Relaxed surfaces of Zr2Ru5Si3 (R-3m)

Miller indices refer to the conventional cell with roughly a = 4.3 Å, c = 26.6 Å. A slab's termination, or an adsorbate's site, needn't be the most stable one. Unless it was free, the lattice is the bulk crystal's, which may come from another functional.

A (10-17) slab (40 Ru, 24 Si and 16 Zr atoms), relaxed in r2SCAN:
80
Lattice="8.6185 0 0 -2.1546 12.4226 0 0 0 25.6463" pbc="T T F"
Ru -0.004 9.862 7.755
Si 2.047 11.095 7.966
Si 6.568 11.103 7.953
Zr -0.04 1.553 8.165
Zr 4.347 1.55 8.165
Ru 4.31 12.079 8.282
Ru 2.153 0.03 8.389
Ru 2.159 3.064 8.727
Ru 6.461 3.062 8.729
Si 0.014 4.476 8.87
Si 4.296 4.481 8.866
Zr 4.31 7.572 9.044
Ru 2.19 5.922 9.142
Ru 6.433 5.87 9.127
Zr -0.003 7.532 9.07
Ru 2.195 9.192 9.599
Ru 6.429 9.198 9.594
Si 0.003 10.549 9.998
Si 4.308 10.531 10.07
Ru 2.191 12.157 10.237
Ru 6.429 12.154 10.237
Si 6.465 1.118 10.32
Si 2.154 1.234 10.428
Ru -0.017 2.531 10.795
Ru 4.327 2.527 10.802
Zr 2.157 4.158 11.003
Zr 6.462 4.152 11.033
Ru -0.006 5.718 11.178
Ru 4.315 5.739 11.165
Si 2.167 7.201 11.296
Si 6.452 7.201 11.255
Ru -0.005 8.644 11.619
Ru 4.313 8.646 11.653
Zr 2.146 10.192 12.051
Zr 6.472 10.185 12.056
Ru -0.001 11.827 12.15
Ru 4.311 11.817 12.203
Si -0.008 0.769 12.585
Si 4.317 0.768 12.586
Ru 2.15 2.282 12.802
Ru 6.468 2.293 12.845
Si 0.008 3.806 13.061
Si 4.302 3.807 13.06
Ru 2.153 5.18 13.443
Ru 6.465 5.17 13.496
Zr -0.008 6.812 13.59
Zr 4.318 6.805 13.596
Ru 2.151 8.351 13.993
Ru 6.469 8.353 14.027
Si 4.297 9.797 14.35
Si 0.012 9.796 14.391
Ru 2.148 11.258 14.481
Ru 6.47 11.279 14.469
Zr 2.157 0.422 14.613
Zr 6.461 0.416 14.643
Ru 4.292 2.048 14.845
Ru 0.017 2.044 14.851
Si 6.464 3.341 15.218
Si 2.154 3.457 15.326
Ru 0.035 4.843 15.409
Ru 4.273 4.84 15.41
Si 6.461 6.449 15.648
Si 2.156 6.467 15.576
Ru 4.269 7.805 16.047
Ru 0.035 7.799 16.052
Ru 0.031 11.127 16.52
Ru 4.274 11.076 16.505
Zr 2.154 9.426 16.603
Zr 6.467 9.465 16.576
Si -0.014 0.098 16.777
Si 4.323 0.093 16.78
Ru 2.158 1.513 16.917
Ru 6.459 1.511 16.919
Ru 6.465 4.545 17.257
Ru 2.154 4.918 17.365
Zr 0.04 3.021 17.481
Zr 4.271 3.024 17.481
Si -0.105 5.894 17.693
Si 4.417 5.902 17.68
Ru 6.468 7.135 17.892
